Relaxed structures: C2/c ZnSiO3(100) on P21/m HfS3(001)

2 cells of ZnSiO3(100) on 5 of HfS3(001), with [001] along [100]; the film is strained by −1.4% and −3.6% in the plane and +2.2% along its normal. The learned potential PET-MAD placed the film on the substrate, for up to three pairs of terminations. DFT then relaxed up to 6 Å on each side of the interface, with the rest of the substrate held and the rest of the film rigid, and the same atoms of each slab alone.

The interface (30 Hf, 96 O, 90 S, 32 Si and 32 Zn atoms), relaxed in r2SCAN+rVV10:
280
Lattice="0 5.0957 0 -17.9544 0 0 0 0 57.6" pbc="T T F"
S -17.061 1.917 7.175
S -13.471 1.917 7.175
S -9.88 1.917 7.175
S -6.289 1.917 7.175
S -2.698 1.917 7.175
S -17.055 4.937 7.166
S -13.464 4.937 7.166
S -9.873 4.937 7.166
S -6.282 4.937 7.166
S -2.692 4.937 7.166
Hf -15.263 0.877 8.725
Hf -11.672 0.877 8.725
Hf -8.081 0.877 8.725
Hf -4.49 0.877 8.725
Hf -0.899 0.877 8.725
S -15.262 3.425 9.625
S -11.671 3.425 9.625
S -8.081 3.425 9.625
S -4.49 3.425 9.625
S -0.899 3.425 9.625
S -17.058 0.874 10.573
S -13.467 0.874 10.573
S -9.876 0.874 10.573
S -6.285 0.874 10.573
S -2.694 0.874 10.573
Hf -17.057 3.424 11.47
Hf -13.466 3.424 11.47
Hf -9.875 3.424 11.47
Hf -6.284 3.424 11.47
Hf -2.693 3.424 11.47
S -15.261 2.38 13.015
S -11.67 2.38 13.015
S -8.079 2.38 13.015
S -4.489 2.38 13.015
S -0.898 2.38 13.015
S -15.261 4.452 13.031
S -11.67 4.452 13.031
S -8.079 4.452 13.031
S -4.489 4.452 13.031
S -0.898 4.452 13.031
S -17.057 1.025 16.073
S -13.466 1.025 16.073
S -9.875 1.025 16.073
S -6.284 1.025 16.073
S -2.693 1.025 16.073
S -17.057 3.098 16.088
S -13.466 3.098 16.088
S -9.875 3.098 16.088
S -6.284 3.098 16.088
S -2.693 3.098 16.088
Hf -15.261 2.054 17.634
Hf -11.67 2.054 17.634
Hf -8.079 2.054 17.634
Hf -4.489 2.054 17.634
Hf -0.898 2.054 17.634
S -15.261 4.603 18.535
S -11.67 4.603 18.535
S -8.079 4.603 18.535
S -4.489 4.603 18.535
S -0.898 4.603 18.535
S -17.057 2.053 19.487
S -13.466 2.053 19.487
S -9.875 2.053 19.487
S -6.284 2.053 19.487
S -2.693 2.053 19.487
Hf -17.057 4.602 20.389
Hf -13.466 4.602 20.389
Hf -9.875 4.602 20.389
Hf -6.284 4.602 20.389
Hf -2.693 4.602 20.389
S -15.261 0.535 21.949
S -11.67 0.535 21.949
S -8.079 0.535 21.949
S -4.489 0.535 21.949
S -0.898 0.535 21.949
S -15.261 3.558 21.934
S -11.67 3.558 21.934
S -8.079 3.558 21.934
S -4.489 3.558 21.934
S -0.898 3.558 21.934
S -17.057 2.203 24.992
S -13.466 2.203 24.992
S -9.875 2.203 24.992
S -6.284 2.203 24.992
S -2.693 2.203 24.992
S -17.057 4.276 25.007
S -13.466 4.276 25.007
S -9.875 4.276 25.007
S -6.284 4.276 25.007
S -2.693 4.276 25.007
Hf -15.261 3.232 26.552
Hf -11.67 3.232 26.552
Hf -8.079 3.232 26.552
Hf -4.489 3.232 26.552
Hf -0.898 3.232 26.552
S -0.897 0.671 27.439
S -15.262 0.687 27.46
S -11.661 0.694 27.469
S -8.086 0.685 27.463
S -4.483 0.69 27.451
S -17.059 3.219 28.405
S -13.466 3.231 28.412
S -9.873 3.248 28.422
S -6.282 3.228 28.407
S -2.69 3.213 28.404
Hf -2.667 0.649 29.31
Hf -17.089 0.656 29.312
Hf -13.474 0.684 29.31
Hf -9.864 0.724 29.33
Hf -6.269 0.677 29.302
S -0.906 1.739 30.816
S -15.231 4.73 30.844
S -11.644 4.707 30.784
S -4.517 4.68 30.789
S -15.336 1.714 30.892
S -4.411 1.658 30.944
S -7.989 1.755 30.878
S -8.103 4.774 30.864
S -0.891 4.76 30.918
S -11.743 1.681 30.986
Zn -16.078 2.08 33.225
Zn -7.175 2.071 33.271
Zn -12.736 1.987 33.437
Zn -3.816 2.022 33.47
O -12.775 3.837 33.649
O -3.781 3.871 33.646
O -17.65 1.211 33.662
O -8.68 1.133 33.788
O -16.063 3.845 33.841
O -2.241 0.851 33.944
O -14.416 1.278 33.891
O -5.501 1.29 33.899
O -7.074 3.84 33.85
O -11.221 0.793 33.998
O -10.281 3.273 33.996
O -1.279 3.338 33.982
Si -0.92 1.812 34.446
Si -2.485 4.347 34.435
Si -9.923 1.76 34.509
Si -11.482 4.293 34.458
Si -16.03 3.855 35.426
Si -7.064 3.864 35.438
Si -14.49 1.265 35.524
Si -5.539 1.277 35.535
O -15.71 2.288 35.959
O -6.746 2.303 35.988
O -14.799 4.83 35.991
O -5.836 4.842 36.004
O -9.978 1.726 36.134
O -0.962 1.744 36.075
O -4.14 1.821 36.127
O -11.534 4.295 36.085
O -2.545 4.338 36.065
O -13.109 1.805 36.152
O -17.346 4.353 36.214
O -8.385 4.35 36.22
Zn -17.459 0.85 37.23
Zn -12.991 3.4 37.218
Zn -4.001 3.418 37.195
Zn -11.622 0.818 37.295
Zn -8.486 0.84 37.252
Zn -2.639 0.831 37.291
Zn -9.836 3.369 37.288
Zn -0.845 3.376 37.269
O -17.421 2.349 38.424
O -8.446 2.346 38.433
O -11.547 2.486 38.394
O -2.566 2.49 38.387
O -13.049 4.908 38.409
O -4.072 4.913 38.401
O -9.969 5.024 38.4
O -0.989 5.027 38.396
O -14.907 1.66 38.592
O -5.93 1.66 38.592
O -15.555 4.207 38.583
O -6.578 4.207 38.583
Si -14.447 0.189 39.108
Si -5.47 0.189 39.108
Si -16.018 2.739 39.105
Si -7.041 2.739 39.105
Si -11.537 2.465 40.024
Si -2.56 2.465 40.024
Si -9.969 5.011 40.026
Si -0.992 5.011 40.026
O -11.082 0.992 40.539
O -2.105 0.992 40.539
O -10.426 3.541 40.548
O -1.449 3.541 40.548
O -14.454 0.149 40.735
O -5.477 0.149 40.735
O -17.548 0.271 40.731
O -8.571 0.271 40.731
O -16.022 2.711 40.732
O -7.045 2.711 40.732
O -12.942 2.802 40.725
O -3.964 2.802 40.725
Zn -17.435 1.772 41.881
Zn -14.323 1.752 41.887
Zn -8.458 1.772 41.881
Zn -5.346 1.752 41.887
Zn -16.154 4.319 41.877
Zn -13.037 4.298 41.885
Zn -7.177 4.319 41.877
Zn -4.06 4.298 41.885
O -12.927 0.704 43.035
O -3.95 0.704 43.035
O -16.019 0.824 43.031
O -7.042 0.824 43.031
O -17.531 3.269 43.04
O -8.554 3.269 43.04
O -14.451 3.358 43.034
O -5.474 3.358 43.034
O -11.067 2.526 43.218
O -2.09 2.526 43.218
O -10.419 5.074 43.227
O -1.442 5.074 43.227
Si -11.529 1.058 43.74
Si -2.552 1.058 43.74
Si -9.959 3.604 43.743
Si -0.981 3.604 43.743
Si -16.026 0.783 44.659
Si -7.049 0.783 44.659
Si -14.457 3.33 44.661
Si -5.48 3.33 44.661
O -14.915 1.859 45.183
O -5.938 1.859 45.183
O -15.571 4.407 45.174
O -6.593 4.407 45.174
O -11.534 1.03 45.367
O -2.556 1.03 45.367
O -17.43 1.121 45.36
O -8.453 1.121 45.36
O -9.966 3.564 45.37
O -0.989 3.564 45.37
O -13.06 3.686 45.366
O -4.083 3.686 45.366
Zn -13.008 0.096 46.539
Zn -9.901 0.116 46.485
Zn -4.031 0.096 46.539
Zn -0.924 0.116 46.485
Zn -11.672 2.664 46.52
Zn -2.695 2.664 46.52
Zn -17.512 2.617 46.569
Zn -8.535 2.617 46.569
O -13.137 1.686 47.55
O -4.16 1.686 47.55
O -17.367 4.221 47.633
O -8.39 4.221 47.633
O -15.69 1.229 47.727
O -6.713 1.229 47.727
O -9.982 1.711 47.705
O -1.005 1.711 47.705
O -11.554 4.302 47.691
O -2.577 4.302 47.691
O -14.755 3.769 47.768
O -5.778 3.769 47.768
Si -15.97 4.795 48.206
Si -6.993 4.795 48.206
Si -14.459 2.197 48.312
Si -5.481 2.197 48.312
Si -10.044 1.7 49.344
Si -1.067 1.7 49.344
Si -11.593 4.238 49.327
Si -2.616 4.238 49.327
O -10.266 0.096 49.806
O -1.289 0.096 49.806
O -11.255 2.708 49.773
O -2.278 2.708 49.773
O -16.021 4.798 49.845
O -7.044 4.798 49.845
O -14.464 2.22 49.892
O -5.487 2.22 49.892
O -17.726 2.175 50.13
O -8.749 2.175 50.13
O -12.792 4.88 50.108
O -3.815 4.88 50.108
Zn -17.692 4.012 50.151
Zn -8.715 4.012 50.151
Zn -14.353 4.005 50.422
Zn -5.376 4.005 50.422

The strained slab of C2/c ZnSiO3(100) alone (96 O, 32 Si and 32 Zn atoms), relaxed in r2SCAN+rVV10:
160
Lattice="0 5.0957 0 -17.9544 0 0 0 0 30.24" pbc="T T F"
Zn -16.132 2.01 6.576
Zn -7.154 2.01 6.576
O -17.691 1.134 6.883
O -8.714 1.134 6.883
Zn -12.777 2.006 6.893
Zn -3.8 2.006 6.893
O -12.756 3.843 6.89
O -3.779 3.843 6.89
O -16.024 3.79 7.114
O -7.047 3.79 7.114
O -11.229 0.821 7.207
O -2.252 0.821 7.207
O -14.462 1.225 7.152
O -5.485 1.225 7.152
O -10.247 3.305 7.23
O -1.27 3.305 7.231
Si -9.905 1.775 7.682
Si -0.928 1.775 7.682
Si -11.454 4.315 7.67
Si -2.477 4.315 7.671
Si -16.023 3.81 8.696
Si -7.046 3.81 8.696
Si -14.513 1.212 8.79
Si -5.536 1.212 8.791
O -15.729 2.234 9.237
O -6.751 2.234 9.237
O -9.932 1.713 9.316
O -0.955 1.713 9.316
O -11.517 4.3 9.306
O -2.54 4.3 9.306
O -14.786 4.777 9.268
O -5.808 4.777 9.268
O -13.114 1.786 9.359
O -4.136 1.786 9.359
O -17.338 4.323 9.467
O -8.361 4.323 9.467
Zn -12.969 3.388 10.434
Zn -3.992 3.388 10.434
Zn -17.46 0.824 10.476
Zn -11.599 0.793 10.535
Zn -8.483 0.824 10.476
Zn -2.622 0.793 10.535
Zn -9.823 3.344 10.505
Zn -0.845 3.344 10.505
O -11.541 2.456 11.623
O -2.563 2.456 11.623
O -13.042 4.884 11.64
O -4.064 4.884 11.64
O -9.963 4.995 11.633
O -0.986 4.995 11.633
O -17.42 2.32 11.669
O -8.443 2.321 11.669
O -14.902 1.626 11.829
O -5.924 1.626 11.829
O -15.55 4.173 11.82
O -6.572 4.173 11.82
Si -14.441 0.156 12.345
Si -5.464 0.156 12.345
Si -16.012 2.705 12.342
Si -7.035 2.705 12.342
Si -11.532 2.431 13.261
Si -2.554 2.431 13.261
Si -9.963 4.978 13.263
Si -0.986 4.978 13.263
O -11.076 0.959 13.776
O -2.099 0.959 13.776
O -10.421 3.507 13.785
O -1.443 3.507 13.785
O -14.449 0.116 13.972
O -5.471 0.116 13.972
O -17.543 0.238 13.969
O -8.565 0.238 13.969
O -16.016 2.678 13.969
O -7.039 2.678 13.969
O -12.936 2.769 13.963
O -3.959 2.769 13.963
Zn -17.43 1.738 15.118
Zn -14.317 1.719 15.124
Zn -8.452 1.738 15.118
Zn -5.34 1.719 15.124
Zn -16.148 4.285 15.114
Zn -13.032 4.265 15.122
Zn -7.171 4.285 15.114
Zn -4.054 4.265 15.122
O -12.922 0.67 16.272
O -3.944 0.67 16.272
O -16.013 0.791 16.268
O -7.036 0.791 16.268
O -17.525 3.235 16.277
O -8.548 3.235 16.277
O -14.445 3.324 16.271
O -5.468 3.324 16.271
O -11.061 2.493 16.455
O -2.084 2.493 16.455
O -10.413 5.041 16.464
O -1.436 5.041 16.464
Si -11.524 1.024 16.977
Si -2.546 1.024 16.977
Si -9.953 3.571 16.98
Si -0.976 3.571 16.98
Si -16.02 0.75 17.896
Si -7.043 0.75 17.896
Si -14.451 3.297 17.898
Si -5.474 3.297 17.898
O -14.909 1.826 18.42
O -5.932 1.826 18.42
O -15.565 4.373 18.411
O -6.588 4.373 18.411
O -11.528 0.997 18.604
O -2.551 0.997 18.604
O -17.424 1.088 18.598
O -8.447 1.088 18.598
O -9.96 3.531 18.607
O -0.983 3.531 18.607
O -13.054 3.652 18.603
O -4.077 3.652 18.603
Zn -9.895 0.083 19.723
Zn -0.918 0.083 19.723
Zn -13.003 0.063 19.776
Zn -4.026 0.063 19.776
Zn -17.506 2.583 19.806
Zn -11.666 2.63 19.758
Zn -8.529 2.583 19.806
Zn -2.689 2.63 19.758
O -13.131 1.652 20.787
O -4.154 1.652 20.787
O -9.976 1.678 20.942
O -0.999 1.678 20.942
O -17.362 4.188 20.871
O -8.384 4.188 20.871
O -11.548 4.269 20.928
O -2.571 4.269 20.928
O -15.684 1.196 20.964
O -6.707 1.196 20.964
O -14.75 3.736 21.005
O -5.773 3.736 21.005
Si -15.965 4.762 21.443
Si -6.987 4.762 21.443
Si -14.453 2.164 21.55
Si -5.476 2.164 21.55
Si -10.038 1.667 22.581
Si -1.061 1.667 22.581
Si -11.588 4.205 22.564
Si -2.61 4.205 22.564
O -10.26 0.062 23.043
O -1.283 0.062 23.043
O -11.249 2.674 23.01
O -2.272 2.674 23.01
O -14.458 2.186 23.129
O -5.481 2.186 23.129
O -16.016 4.764 23.082
O -7.038 4.764 23.082
O -12.786 4.847 23.345
O -3.809 4.847 23.345
O -17.72 2.142 23.367
O -8.743 2.142 23.367
Zn -17.686 3.979 23.388
Zn -8.709 3.979 23.388
Zn -14.348 3.971 23.659
Zn -5.37 3.971 23.659
